Relaxed crystal structures

Li2(N3)Cl (C2/m), relaxed in r2SCAN:
{"group": "C2/m", "cell": {"a": 5.95, "b": 3.517, "c": 8.507, "beta": 115.38}, "sites": [["N", "2a", 0, 0, 0], ["N", "4i", 0.1322, 0, 0.1495], ["Li", "4i", 0.5441, 0, 0.3047], ["Cl", "2c", 0, 0, 0.5]]}

LiN3 (C2/m), relaxed in r2SCAN:
{"group": "C2/m", "cell": {"a": 5.61, "b": 3.324, "c": 4.913, "beta": 106.28}, "sites": [["Li", "2a", 0, 0, 0], ["N", "2d", 0, 0.5, 0.5], ["N", "4i", 0.1101, 0.5, 0.7409]]}

Li3(N3)Br2 (C2/m), relaxed in r2SCAN:
{"group": "C2/m", "cell": {"a": 12.536, "b": 3.684, "c": 5.656, "beta": 101.85}, "sites": [["N", "2a", 0, 0, 0], ["N", "4i", 0.0671, 0, 0.1776], ["Li", "2c", 0, 0, 0.5], ["Li", "4i", 0.6797, 0, 0.2364], ["Br", "4i", 0.6574, 0, 0.7031]]}

Li3(N3)Cl2 (C2/m), relaxed in r2SCAN:
{"group": "C2/m", "cell": {"a": 11.846, "b": 3.464, "c": 5.765, "beta": 101.23}, "sites": [["N", "2a", 0, 0, 0], ["N", "4i", 0.0713, 0, 0.1717], ["Li", "2c", 0, 0, 0.5], ["Li", "4i", 0.6889, 0, 0.2672], ["Cl", "4i", 0.6534, 0, 0.6748]]}

Li3(N3)Br2 (C2), relaxed in r2SCAN:
{"group": "C2", "cell": {"a": 13.123, "b": 4.895, "c": 4.728, "beta": 93.74}, "sites": [["N", "2a", 0, 0, 0], ["N", "4c", 0.0554, -0.0018, 0.2037], ["Li", "2b", 0, 0.7478, 0.5], ["Li", "4c", 0.1776, 0.2497, 0.2473], ["Br", "4c", 0.1561, 0.4891, 0.7293]]}

Li3(N3)Br2 (C2/m), relaxed in r2SCAN:
{"group": "C2/m", "cell": {"a": 15.03, "b": 3.903, "c": 4.882, "beta": 94.4}, "sites": [["N", "2a", 0, 0, 0], ["N", "4i", 0.0368, 0, 0.22], ["Li", "2d", 0, 0.5, 0.5], ["Li", "4i", 0.1665, 0, 0.3787], ["Br", "4i", 0.6655, 0, 0.7142]]}

Li3(N3)Br2 (C2), relaxed in r2SCAN:
{"group": "C2", "cell": {"a": 14.609, "b": 4.056, "c": 5.008, "beta": 94.89}, "sites": [["N", "2a", 0, 0, 0], ["N", "4c", 0.0405, 0.0008, 0.2111], ["Li", "2b", 0, 0.3309, 0.5], ["Li", "4c", 0.1678, -0.046, 0.3923], ["Br", "4c", 0.1638, 0.4633, 0.7053]]}

Li3(N3)Br2 (C2/m), relaxed in r2SCAN:
{"group": "C2/m", "cell": {"a": 14.842, "b": 3.92, "c": 5.52, "beta": 103.68}, "sites": [["N", "2a", 0, 0, 0], ["N", "4i", 0.0542, 0, 0.1922], ["Li", "2c", 0, 0, 0.5], ["Li", "4i", 0.1778, 0, 0.0877], ["Br", "4i", 0.6497, 0, 0.7628]]}

LiN (Immm), relaxed in r2SCAN:
{"group": "Immm", "cell": {"a": 3.083, "b": 4.42, "c": 10.673}, "sites": [["N", "8l", 0, 0.1425, 0.1223], ["Li", "2b", 0.5, 0, 0], ["Li", "2d", 0, 0.5, 0], ["Li", "4j", 0, 0.5, 0.248]]}

Li2NBr (C2/m), relaxed in r2SCAN:
{"group": "C2/m", "cell": {"a": 13.433, "b": 3.61, "c": 6.909, "beta": 124.61}, "sites": [["N", "4i", 0.0266, 0, 0.1123], ["Li", "4i", 0.1527, 0, 1.0255], ["Li", "4i", 0.5967, 0, 0.3082], ["Br", "4i", 0.8007, 0, 0.295]]}
